Relaxed surfaces of Rb3Rh2I9 (R-3c)

Miller indices refer to the conventional cell with roughly a = 13.6 Å, c = 19.7 Å. A slab's termination, or an adsorbate's site, needn't be the most stable one. Unless it was free, the lattice is the bulk crystal's, which may come from another functional.

A (01-12) slab (36 I, 12 Rb and 8 Rh atoms), relaxed in r2SCAN+rVV10:
56
Lattice="10.3068 0 0 0 13.2703 0 0 0 30.861" pbc="T T F"
I 0.566 1.268 7.924
I 5.719 5.367 7.924
I 7.152 8.796 9.127
I 1.998 11.109 9.127
Rb 7.412 2.318 9.195
Rb 2.259 4.318 9.195
Rh 1.025 0.042 10.26
Rh 6.178 6.593 10.26
I 3.691 7.638 10.314
I 8.845 12.268 10.314
I 3.48 1.074 10.457
I 8.634 5.561 10.457
Rb 10.196 8.858 11.511
Rb 5.043 11.047 11.511
I 10.227 2.113 11.633
I 5.074 4.522 11.633
I 6.652 1.077 12.711
I 1.499 5.558 12.711
I 6.408 7.694 12.717
I 1.254 12.212 12.717
Rh 3.925 6.651 12.834
Rh 9.078 13.255 12.834
I 2.955 8.886 13.911
I 8.108 11.019 13.911
Rb 2.811 2.268 14.216
Rb 7.964 4.367 14.216
I 9.553 1.049 15.235
I 4.399 5.586 15.235
I 9.159 7.684 15.626
I 4.005 12.221 15.626
Rb 5.594 8.903 16.645
Rb 0.441 11.003 16.645
I 5.45 2.251 16.95
I 0.297 4.384 16.95
Rh 4.48 0.016 18.027
Rh 9.633 6.62 18.027
I 1.997 1.059 18.144
I 7.151 5.576 18.144
I 1.753 7.712 18.15
I 6.906 12.193 18.15
I 8.484 8.748 19.228
I 3.331 11.157 19.228
Rb 8.515 2.223 19.35
Rb 3.362 4.412 19.35
I 4.924 7.709 20.404
I 10.078 12.196 20.404
I 4.713 1.003 20.547
I 9.867 5.633 20.547
Rh 7.38 6.678 20.601
Rh 2.226 13.228 20.601
I 1.253 2.161 21.734
I 6.407 4.474 21.734
Rb 0.993 8.953 21.666
Rb 6.146 10.953 21.666
I 7.839 7.903 22.937
I 2.685 12.002 22.937

A (11-26) slab (72 I, 24 Rb and 16 Rh atoms), relaxed in r2SCAN+rVV10 with the first 66 atoms held:
112
Lattice="16.8027 0 0 6.3222 20.4563 0 0 0 32.7489" pbc="T T F"
I 7.162 1.504 12.537
I 5.43 4.931 12.548
I 15.563 3.685 13.053
Rh 4.812 2.465 13.34
Rh 13.213 2.465 13.34
Rh 9.742 9.296 13.291
Rh 18.143 9.296 13.291
I 7.392 8.076 13.578
Rb 8.985 4.651 13.814
Rb 5.569 11.462 13.848
Rb 18.839 18.213 13.814
I 10.871 1.265 13.884
I 17.526 6.829 14.083
I 15.794 10.257 14.094
I 20.462 14.804 14.068
I 4.116 0.08 14.364
I 2.47 3.294 14.364
I 13.831 13.53 14.584
I 12.061 16.938 14.573
I 10.894 7.736 15.117
I 9.124 11.144 15.106
I 14.164 0.924 15.326
I 12.517 4.137 15.326
I 19.296 9.87 15.622
I 7.162 14.417 15.595
I 22.232 17.844 15.607
I 5.762 2.952 15.806
Rb 17.387 13.212 15.842
Rb 4.116 6.46 15.876
Rb 13.97 20.023 15.876
I 15.563 16.598 16.112
Rh 3.42 1.752 16.35
Rh 11.821 1.752 16.35
Rh 4.812 15.378 16.399
Rh 13.213 15.378 16.399
I 1.07 0.533 16.637
Rb 16.049 3.918 16.907
Rb 12.517 10.67 16.873
I 10.871 14.178 16.943
Rb 8.985 17.564 16.873
I 14.14 7.26 17.127
I 17.526 19.742 17.142
I 9.472 2.713 17.153
I 4.116 12.993 17.423
I 19.272 16.207 17.423
I 7.509 5.986 17.643
I 5.739 9.394 17.632
I 4.572 0.193 18.176
I 2.802 3.601 18.164
I 14.164 13.837 18.384
I 12.517 17.05 18.384
I 12.974 2.327 18.681
I 17.642 6.874 18.654
I 15.91 10.301 18.665
Rb 11.065 5.669 18.901
Rb 7.648 12.48 18.935
I 5.762 15.865 18.865
Rb 20.919 19.373 18.935
I 9.241 9.054 19.171
Rh 11.821 14.665 19.409
Rh 20.223 14.665 19.409
Rh 6.891 7.835 19.458
Rh 15.292 7.835 19.458
I 17.873 13.446 19.696
I 11.204 12.199 20.201
I 9.472 15.626 20.212
I 9.962 9.62 7.938
I 18.377 11.484 8.397
I 3.472 8.131 8.497
I 13.419 8.996 9.411
Rb 6.965 8.293 9.64
I 11.866 12.549 9.573
I 5.033 11.34 10.006
Rh 19.548 10.006 10.265
Rh 11.14 10.063 10.273
Rb 15.355 11.821 10.493
Rb 2.233 5.457 10.841
I 17.222 8.712 10.803
I 3.609 1.931 11
I 10.379 7.661 11.236
I 8.809 10.947 11.344
I 13.867 0.57 11.546
I 12.08 4.05 11.528
I 18.777 11.697 12.221
I 3.73 8.518 12.32
Rb 0.577 0.516 12.833
Rb 13.927 7.151 12.76
I 12.13 10.438 12.783
Rb 10.619 13.803 12.868
Rb 6.014 3.328 19.88
Rb 16.056 16.615 19.916
I 4.503 6.692 19.966
Rb 19.509 9.979 19.989
I 12.903 8.612 20.429
I 14.659 5.434 20.528
I 4.553 13.08 21.221
I 19.569 16.56 21.203
I 7.825 6.183 21.405
I 6.254 9.469 21.513
I 13.024 15.2 21.748
I 16.214 8.418 21.946
Rb 14.4 11.673 21.908
Rb 18.081 5.309 22.256
Rh 5.494 7.068 22.475
Rh 13.888 7.125 22.484
I 11.601 5.79 22.743
Rb 9.669 8.837 23.109
I 4.767 4.581 23.176
I 3.214 8.134 23.337
I 13.161 9 24.252
I 15.059 5.646 24.351
I 6.671 7.51 24.811

A (10-14) slab (54 I, 18 Rb and 12 Rh atoms), relaxed in r2SCAN+rVV10 with the first 48 atoms held:
84
Lattice="13.2703 0 0 0 16.8027 0 0 0 32.6957" pbc="T T F"
I 12.174 2.663 12.665
I 1.097 11.064 12.665
Rb 8.871 0.754 13.222
Rh 6.635 4.981 13.179
Rb 4.399 9.155 13.222
Rh 6.635 13.383 13.179
I 2.217 0.893 13.462
I 11.053 9.294 13.462
I 7.756 7.331 13.739
I 5.515 15.733 13.739
I 1.121 7.562 14.241
I 12.15 15.963 14.241
I 4.418 5.599 14.519
I 8.852 14.001 14.519
Rh 0 1.51 14.801
Rb 11.034 5.738 14.759
Rh 0 9.912 14.801
Rb 2.236 14.139 14.759
I 7.732 3.829 15.315
I 5.539 12.23 15.315
I 1.042 3.853 15.607
I 12.228 12.254 15.607
Rb 4.472 2.206 16.348
I 11.186 2.206 16.348
I 2.085 10.608 16.348
Rb 8.798 10.608 16.348
I 1.042 0.56 17.089
I 12.228 8.961 17.089
I 7.732 0.583 17.381
I 5.539 8.985 17.381
Rh 0 2.902 17.895
Rb 2.236 7.076 17.937
Rh 0 11.304 17.895
Rb 11.034 15.477 17.937
I 8.852 7.215 18.177
I 4.418 15.616 18.177
I 12.15 5.252 18.455
I 1.121 13.653 18.455
I 5.515 5.483 18.956
I 7.756 13.884 18.956
I 2.217 3.52 19.234
I 11.053 11.921 19.234
Rb 8.871 3.659 19.474
Rh 6.635 7.832 19.516
Rb 4.399 12.06 19.474
Rh 6.635 16.234 19.516
I 12.174 1.75 20.03
I 1.097 10.151 20.03
I 7.607 4.741 7.909
I 5.663 13.142 7.909
I 4.373 2.844 8.8
I 8.897 11.245 8.8
I 7.858 1.289 9.51
I 5.412 9.691 9.51
Rb 8.441 7.759 9.856
Rb 4.829 16.161 9.856
Rh 6.614 3.572 10.075
Rh 6.656 11.974 10.075
I 5.486 5.901 10.896
I 7.784 14.302 10.896
I 8.717 4.346 11.578
I 4.554 12.748 11.578
Rb 2.337 4.091 11.7
Rb 10.933 12.492 11.7
I 5.652 2.59 12.423
I 7.618 10.991 12.423
I 5.652 1.823 20.272
I 7.618 10.224 20.272
Rb 2.337 0.322 20.996
Rb 10.933 8.723 20.996
I 8.717 0.066 21.118
I 4.554 8.468 21.118
I 7.784 6.913 21.8
I 5.486 15.314 21.8
Rh 6.614 0.84 22.621
Rh 6.656 9.241 22.621
Rb 4.829 5.055 22.84
Rb 8.441 13.456 22.84
I 7.858 3.123 23.185
I 5.412 11.525 23.185
I 4.373 1.568 23.896
I 8.897 9.97 23.896
I 5.663 8.073 24.787
I 7.607 16.475 24.787

A (11-23) slab (54 I, 18 Rb and 12 Rh atoms), relaxed in r2SCAN+rVV10 with the first 44 atoms held:
84
Lattice="10.3068 0 0 -1.7638 21.3382 0 0 0 33.8644" pbc="T T F"
I 4.019 16.947 12.748
I 6.684 5.562 13.948
Rb 5.084 2.136 14.126
Rb 0.442 16.284 14.126
Rb 7.963 9.191 14.178
I 1.978 19.84 14.235
I 9.173 12.848 14.331
Rh 9.103 4.608 14.523
Rh 4.455 18.848 14.561
I 1.273 3.617 14.849
I 4.385 10.609 14.753
Rb 5.595 14.266 14.905
Rb 2.81 7.173 14.958
Rb 8.474 21.321 14.958
I 6.874 17.895 15.136
I 9.539 6.51 16.336
I 8.127 2.938 16.353
I 3.32 17.358 16.488
I 4.663 20.71 16.488
I 0.278 10.192 16.719
I 1.721 13.751 16.736
Rh 2.186 19.757 16.913
Rh -0.698 12.659 16.951
I 2.974 0.885 17.146
I -0.233 18.665 17.129
I 7.132 11.706 17.376
I 8.474 15.058 17.376
I 4.019 4.568 17.529
I 5.431 8.139 17.511
I 4.92 14.521 18.729
Rb 0.442 3.904 18.907
Rb 3.32 11.095 18.907
I 1.978 7.461 19.016
Rb 6.199 18.15 18.959
I 9.173 0.469 19.112
Rh 4.455 6.469 19.341
Rh 7.339 13.567 19.304
I 2.622 19.568 19.533
I -0.491 12.576 19.629
Rb 5.595 1.886 19.686
Rb 8.474 8.941 19.738
Rb 1.046 16.132 19.738
I 6.874 5.516 19.916
I 7.775 15.469 21.116
I 6.977 11.582 7.842
I 5.623 7.922 7.982
I 0.602 3.982 9.509
I 3.587 10.863 9.457
Rb 4.973 14.207 9.53
Rb 2.172 7.377 9.615
Rh 6.104 9.899 9.719
I 8.573 8.997 10.226
Rb 7.427 5.527 10.252
I 5.051 8.429 11.737
I 6.413 11.762 11.667
I 2.041 1.252 11.908
I 3.505 4.764 11.917
Rh 1.057 3.718 12.134
Rh 3.89 10.83 12.145
I 1.49 9.73 12.448
I 2.915 13.304 12.411
I 8.89 2.756 12.554
I -0.059 6.144 12.616
I 5.464 20.528 12.751
I 6.33 11.888 21.113
I 3.311 4.934 21.248
I 4.668 8.322 21.31
I 1.762 1.348 21.416
I -1.428 19.112 21.453
Rh 9.668 0.248 21.719
Rh 2.194 7.359 21.73
I -0.254 6.313 21.948
I 1.21 9.825 21.956
I 8.507 2.649 22.128
I 5.381 20.653 22.197
I 4.985 2.081 23.638
Rb 6.131 5.55 23.612
Rh 7.454 1.178 24.146
Rb 1.079 3.7 24.25
Rb 6.821 18.209 24.334
I 9.972 0.214 24.407
I 2.649 7.096 24.355
I 7.935 3.155 25.883
I 4.817 20.834 26.023

A (0001) slab (36 I, 12 Rb and 8 Rh atoms), relaxed in r2SCAN+rVV10:
56
Lattice="13.2703 0 0 -6.6351 11.4924 0 0 0 32.5833" pbc="T T F"
I 2.195 0.173 8.008
I 12.023 1.814 8.008
I 5.688 9.505 8.008
Rh 0 0 9.478
Rb 4.248 0.342 11.038
Rb 10.85 3.508 11.038
Rb 4.808 7.642 11.038
I 0.916 1.915 11.202
I -5.434 9.742 11.202
I 4.518 11.328 11.202
I 7.626 1.848 11.743
I 4.422 3.964 11.743
I 7.857 5.681 11.743
Rh 0 0 12.883
Rh 6.635 3.831 13.239
I 2.227 0.112 14.353
I 12.06 1.873 14.353
I -1.136 5.764 14.388
I 2.212 7.626 14.388
I 5.618 9.508 14.353
I -1.075 9.595 14.388
Rb 2.09 3.766 14.694
Rb -4.419 7.799 14.694
Rb 2.328 11.42 14.694
I 5.557 2.062 14.97
I 8.706 3.782 14.97
I 5.642 5.649 14.97
Rh 0 7.662 15.878
Rh 6.635 3.831 16.705
I 0.993 5.844 17.613
I -2.071 7.711 17.613
I 1.078 9.43 17.613
Rb 4.307 0.073 17.889
Rb 11.054 3.694 17.889
Rb 4.545 7.726 17.889
I 7.711 1.898 18.195
I 1.017 1.984 18.23
I 4.423 3.866 18.195
I 7.772 5.729 18.195
I -5.425 9.62 18.23
I 4.408 11.381 18.23
Rh 0 7.662 19.344
Rh 0 0 19.7
I -1.221 5.812 20.84
I 2.213 7.529 20.84
I -0.991 9.644 20.84
I 2.117 0.165 21.381
I 12.069 1.751 21.381
I 5.719 9.577 21.381
Rb 1.828 3.85 21.546
Rb -4.214 7.985 21.546
Rb 2.387 11.15 21.546
Rh 0 0 23.105
I 0.948 1.987 24.575
I -5.388 9.678 24.575
I 4.44 11.319 24.575

A (11-23) slab (54 I, 18 Rb and 12 Rh atoms), relaxed in r2SCAN+rVV10:
84
Lattice="10.3068 0 0 -1.7638 21.3382 0 0 0 30.6695" pbc="T T F"
I 2.091 1.388 7.949
I 3.496 4.885 7.981
Rh 1.126 3.804 8.276
I 8.926 2.843 8.507
I -0.058 6.224 8.58
I 5.451 20.38 8.648
I 3.954 16.771 8.773
Rb 5.221 2.102 10.023
I 6.688 5.598 10.033
I 9.128 12.846 10.208
I 1.967 19.779 10.166
Rb 0.487 16.263 10.31
Rh 9.13 4.668 10.523
Rb 7.768 9.11 10.5
I 4.519 10.58 10.538
Rh 4.441 18.754 10.501
I 1.317 3.709 10.792
Rb 2.89 7.337 10.928
Rb 5.493 14.1 10.944
Rb 8.413 21.334 10.872
I 6.864 17.793 11.064
I 8.202 2.933 12.326
I 9.598 6.476 12.419
I 4.687 20.681 12.39
I 3.314 17.342 12.526
I 0.279 10.169 12.609
I 1.763 13.7 12.604
Rh -0.682 12.647 12.844
Rh 2.185 19.768 12.867
I 2.986 0.913 13.051
I -0.25 18.724 13.136
I 7.138 11.724 13.332
I 8.519 15.067 13.32
I 3.909 4.608 13.536
I 5.345 8.171 13.57
Rb 3.37 11.086 14.758
I 4.972 14.535 14.785
Rb 6.242 18.136 14.977
Rb 0.364 3.894 15.052
I 9.146 0.398 15.172
I 1.901 7.5 15.152
Rh 7.402 13.558 15.287
Rh 4.392 6.479 15.382
I -0.413 12.537 15.518
I 2.649 19.638 15.498
Rb 1.124 16.142 15.617
Rb 5.552 1.901 15.693
I 6.823 5.502 15.885
Rb 8.424 8.951 15.911
I 6.449 11.866 17.1
I 7.886 15.428 17.134
I 3.275 4.969 17.349
I 4.657 8.312 17.338
I 1.738 1.312 17.533
I -1.498 19.123 17.618
Rh 9.609 0.268 17.803
Rh 2.169 7.39 17.826
I 8.48 2.695 18.143
I -0.275 6.337 18.065
I 1.209 9.868 18.061
I 2.196 13.56 18.251
I 3.592 17.103 18.344
I 5.343 20.694 18.28
I 4.93 2.244 19.606
Rb 6.301 5.937 19.725
Rb 8.904 12.699 19.742
Rb 1.617 20.04 19.797
I 0.171 16.328 19.877
I 7.275 9.456 20.131
Rh 2.664 15.368 20.146
Rh 7.353 1.283 20.169
Rb 4.026 10.926 20.169
Rb 1 3.774 20.36
I 9.827 0.257 20.503
I 2.667 7.191 20.462
I 5.106 14.439 20.636
Rb 6.573 17.934 20.647
I 7.84 3.266 21.897
I 4.58 20.995 22.021
I 1.545 13.813 22.09
I 2.868 17.193 22.162
Rh 0.361 16.233 22.394
I 8.299 15.152 22.688
I -0.603 18.648 22.72

A (01-12) slab (54 I, 18 Rb and 12 Rh atoms), relaxed in r2SCAN+rVV10 with the first 32 atoms held:
84
Lattice="10.3068 0 0 0 13.2703 0 0 0 38.5482" pbc="T T F"
I 9.539 1.121 15.224
I 4.385 5.515 15.224
I 9.173 7.756 15.637
I 4.019 12.15 15.637
Rb 5.595 8.871 16.684
Rb 0.442 11.034 16.684
I 5.431 2.217 16.908
I 0.278 4.418 16.908
Rh 4.455 0 18.013
Rh 9.608 6.635 18.013
I 1.978 1.042 18.066
I 7.132 5.593 18.066
I 1.721 7.732 18.206
I 6.874 12.174 18.206
Rb 8.474 2.163 19.274
Rb 3.32 4.472 19.274
I 8.474 8.72 19.274
I 3.32 11.186 19.274
I 4.92 7.732 20.342
I 10.074 12.174 20.342
Rh 2.186 0 20.535
I 4.663 1.042 20.482
I 9.816 5.593 20.482
Rh 7.339 6.635 20.535
I 1.21 2.217 21.641
I 6.363 4.418 21.641
Rb 1.046 8.871 21.865
Rb 6.199 11.034 21.865
I 7.775 7.756 22.911
I 2.622 12.15 22.911
I 7.409 1.121 23.324
I 2.256 5.515 23.324
I 0.567 1.242 7.917
I 5.72 5.393 7.917
I 7.143 8.817 9.148
I 1.989 11.089 9.148
Rb 7.413 2.327 9.188
Rb 2.26 4.309 9.188
Rh 1.022 0.034 10.263
Rh 6.175 6.601 10.263
I 3.687 7.64 10.33
I 8.841 12.266 10.33
I 3.481 1.062 10.443
I 8.635 5.574 10.443
Rb 10.183 8.861 11.549
Rb 5.03 11.044 11.549
I 10.227 2.119 11.612
I 5.074 4.516 11.612
I 6.647 1.095 12.699
I 1.494 5.54 12.699
I 6.402 7.682 12.733
I 1.249 12.224 12.733
Rh 9.072 0.007 12.838
Rh 3.919 6.628 12.838
I 2.946 8.85 13.94
I 8.1 11.056 13.94
Rb 2.82 2.226 14.177
Rb 7.974 4.409 14.177
Rb 3.821 2.226 24.371
Rb 8.974 4.409 24.371
I 3.695 8.85 24.608
I 8.848 11.056 24.608
Rh 7.876 0.007 25.71
Rh 2.722 6.628 25.71
I 10.301 1.095 25.85
I 5.147 5.54 25.85
I 0.239 7.682 25.815
I 5.392 12.224 25.815
I 6.72 2.119 26.936
I 1.567 4.516 26.936
Rb 6.765 8.861 26.999
Rb 1.611 11.044 26.999
I 3.16 1.062 28.105
I 8.313 5.574 28.105
I 2.954 7.64 28.218
I 8.107 12.266 28.218
Rh 5.619 0.034 28.285
Rh 0.466 6.601 28.285
Rb 9.535 2.327 29.36
Rb 4.381 4.309 29.36
I 9.805 8.817 29.401
I 4.652 11.089 29.401
I 6.074 1.242 30.631
I 0.921 5.393 30.631
